Relaxed structures from a DFT study of a regular O atom near the interface of amorphous HfO2 on amorphous InGaZnO4

They can include metastable forms and reference structures, such as a clean host or a free molecule. Learned potentials proposed many of the starting structures, and made any amorphous part.

A reaction's end (Ga20HHf40In20O160Zn20, charge +1), relaxed in HSE06:
261
Lattice="11 0 0 0 11 0 0 0 26.3517" pbc="T T T"
O 7.938 1.096 0.051
O 6.034 8.428 0.096
In 1.703 9.373 0.209
O 4.336 5.739 0.42
O 5.203 0.116 0.502
Ga 0.832 4.295 0.676
O 3.405 8.316 0.672
In 9.66 2.014 0.934
O 10.407 5.621 0.906
Zn 5.186 2.054 1.005
O 0.19 8.014 1.097
Zn 6.935 7.443 1.538
O 7.662 9.788 1.492
O 7.16 5.378 1.649
In 9.674 9.461 1.843
In 4.845 9.567 1.796
O 0.668 2.788 1.942
Zn 7.234 0.597 1.993
In 1.872 1.048 1.986
O 1.8 5.279 1.988
O 0.772 10.275 1.996
O 3.626 2.156 2.244
Ga 8.954 5.495 2.204
In 3.635 6.581 2.167
O 8.734 7.414 2.276
O 6.563 2.406 2.397
Ga 0.609 6.726 2.364
O 9.232 0.852 2.705
O 9.235 3.691 2.725
O 5.337 7.748 2.76
Zn 3.005 3.797 2.939
Zn 6.198 4.221 2.932
O 3.212 10.469 2.862
O 2.001 7.691 3.066
O 5.871 10.834 3.393
O 4.521 4.936 3.49
Ga 1.758 9.446 3.478
O 10.453 5.985 3.625
Zn 4.294 0.95 3.728
In 0.15 3.985 3.699
Zn 8.102 2.39 3.776
O 10.261 9.169 3.892
O 1.067 0.982 4.25
O 7.621 5.961 4.514
In 9.074 7.535 4.528
In 10.164 0.126 4.579
O 2.004 4.053 4.584
In 5.768 7.184 4.728
Ga 6.852 10.372 4.846
H 0.303 2.092 4.959
O 6.809 3.25 5.043
O 3.667 6.886 4.974
O 7.274 8.635 4.975
O 8.221 0.658 5.242
O 10.537 2.708 5.268
O 2.098 9.485 5.311
O 3.764 1.68 5.421
In 3.607 4.899 5.584
Ga 7.241 4.805 5.9
In 2.044 0.58 6.095
Zn 5.448 2.162 6.084
Ga 3.005 8.095 6.138
O 6.007 0.088 6.33
O 5.627 5.619 6.309
O 9.873 7.477 6.481
O 10.969 10.668 6.503
O 4.762 8.491 6.726
Zn 0.323 8.746 6.856
Ga 7.757 0.974 7.092
Ga 10.72 3.093 7.097
O 8.328 4.88 7.393
O 1.809 7.483 7.365
O 0.074 4.811 7.534
Ga 4.897 10.155 7.479
O 1.023 1.873 7.649
O 3.267 4.542 7.589
Ga 9.715 6.109 7.648
O 6.504 2.246 7.706
O 9.231 2.181 7.742
Zn 5.557 6.976 7.736
O 3.124 10.643 7.683
O 8.467 10.597 8.081
Zn 1.753 5.676 8.151
In 10.404 0.372 8.442
O 7.201 7.289 8.689
In 7.808 3.461 8.939
O 0.586 9.534 8.872
O 5.759 10.426 9.04
Zn 2.077 2.234 9.188
Ga 4.207 4.544 9.273
O 4.518 6.441 9.27
In 7.554 9.201 9.279
Ga 2.376 9.977 9.274
O 10.23 6.707 9.367
Zn 5.526 1.394 9.469
O 3.966 2.689 9.545
O 6.117 4.484 10.006
O 3.646 8.899 10.018
O 2.406 5.413 10.131
Ga 10.884 8.358 10.132
O 2.187 0.457 10.287
O 7.203 1.956 10.288
O 10.114 0.923 10.392
O 9.028 3.972 10.595
In 6.335 6.6 10.555
Ga 3.169 7.143 10.58
O 9.254 9.055 10.623
Ga 9.626 5.697 10.809
O 1.39 2.746 10.954
O 1.399 7.912 11.084
O 6.472 8.769 11.079
Ga 4.915 9.842 11.124
O 5.053 0.669 11.311
In 8.359 0.674 11.377
Zn 0.67 0.628 11.559
In 3.409 1.847 11.592
Ga 1.712 4.402 11.65
O 8.172 6.441 11.624
Zn 6.78 3.353 11.706
O 0.004 5.202 11.91
O 4.558 6.735 11.885
O 3.507 3.92 12.143
In 9.859 3.247 12.477
O 0.285 9.951 12.547
In 8.577 8.457 12.562
O 4.235 9.415 12.795
O 7.947 2.177 12.887
Ga 4.472 5.223 12.897
Ga 1.055 8.332 12.971
O 8.058 10.513 13.008
O 10.787 1.574 13.183
O 6.19 4.527 13.155
O 2.645 1.018 13.321
O 10.389 7.487 13.343
O 2.013 6.701 13.448
Zn 5.525 8.264 13.508
O 1.184 3.923 13.591
Zn 7.755 5.803 13.726
O 7.229 7.639 13.845
O 9.394 4.616 13.987
Zn 10.307 10.732 13.954
Hf 0.232 5.73 14.126
Zn 3.274 10.326 14.156
Hf 1.44 2.127 14.466
Hf 7.427 0.968 14.621
O 4.263 5.518 14.72
O 1.847 8.858 14.738
O 5.661 2.258 15.075
Hf 2.991 7.141 15.266
O 4.715 8.214 15.333
Hf 5.673 4.235 15.403
O 8.976 10.889 15.368
O 0.676 0.315 15.503
O 8.447 2.359 15.702
O 7.348 5.195 15.673
O 6.097 10.832 15.723
O 2.886 2.617 15.844
O 1.65 5.669 15.819
O 0.109 2.79 15.929
O 10.206 6.012 15.907
O 3.351 10.739 16.06
Hf 9.189 4.271 16.191
Hf 4.531 1.259 16.525
Hf 10.008 1.157 16.558
Hf 1.315 9.735 16.713
Hf 5.849 9.039 16.778
O 7.518 8.035 16.93
O 2.406 7.858 17.132
O 10.812 8.256 17.126
O 5.394 4.288 17.338
Hf 0.601 6.407 17.435
Hf 1.767 3.345 17.476
O 10.886 4.334 17.646
O 10.487 10.6 17.799
O 5.1 7.412 17.915
O 5.857 1.473 18.041
O 8.313 4.613 17.957
Hf 6.747 6.104 18.149
Hf 9.046 8.746 18.124
O 9.334 1.969 18.279
O 3.477 2.276 18.256
O 2.256 10.255 18.354
O 2.105 5.139 18.545
O 5.103 9.926 18.514
O 7.96 10.39 18.544
O 1.039 1.977 18.658
Hf 3.55 8.499 19.007
Hf 5.218 3.213 19.147
O 8.128 7.181 19.196
Hf 9.828 3.759 19.289
O 10.593 6.13 19.313
Hf 9.679 0.399 19.623
Hf 6.314 0.25 19.732
Hf 2.561 0.839 19.674
O 5.842 5.287 19.7
O 1.675 7.763 19.683
O 9.986 8.964 19.957
O 6.837 2.51 20.172
O 4.56 1.272 20.37
Hf 1.375 5.755 20.359
O 8.645 4.765 20.532
O 0.526 0.162 20.607
O 2.998 9.92 20.612
O 9.724 2.174 20.713
O 0.416 4.027 20.726
O 4.265 7.596 20.657
O 4.168 3.826 20.785
O 8.11 0.159 20.903
Hf 9.254 6.676 20.895
Hf 0.806 9.115 21.012
O 2.273 1.985 21.386
O 5.988 9.917 21.432
Hf 4.663 5.718 21.575
Hf 7.515 3.565 21.727
O 0.156 7.018 21.736
Hf 0.378 2.224 21.854
O 7.908 7.814 21.859
O 2.542 5.925 21.971
Hf 4.182 9.228 22.242
Hf 4.125 2.326 22.307
O 6.493 5.221 22.286
Hf 7.893 9.762 22.36
O 2.076 8.682 22.591
O 10.065 9.534 22.56
O 4.057 0.229 22.847
O 6.171 2.435 22.893
O 8.927 5.621 22.852
O 5.069 7.403 23.093
O 8.767 2.843 23.161
O 4.134 4.273 23.201
Hf 1.525 6.956 23.418
O 0.593 0.803 23.454
O 0.42 3.371 23.521
Hf 7.229 6.729 23.561
O 8.512 0.113 24
O 7.237 8.78 24.096
O 3.235 2.097 24.294
Hf 9.691 4.391 24.273
Hf 10.398 10.389 24.339
Hf 7.376 1.968 24.514
O 3.946 9.287 24.508
O 6.126 0.328 24.602
O 0.086 6.006 24.575
O 2.936 6.347 24.69
Hf 4.135 0.251 24.872
O 5.861 5.87 24.887
O 0.615 8.63 24.876
Hf 1.201 2.04 24.988
Hf 3.957 4.369 25.154
O 8.476 6.419 25.248
Hf 4.552 7.441 25.298
O 8.15 3.671 25.416
O 5.488 3.118 25.782
Hf 10.151 7.269 25.821
Hf 7.286 10.02 25.762
O 10.854 0.724 25.948
O 10.665 3.296 25.915
O 9.305 9.245 25.871
O 2.212 3.687 25.973
O 2.404 0.385 26.168
Zn 6.772 4.766 26.211
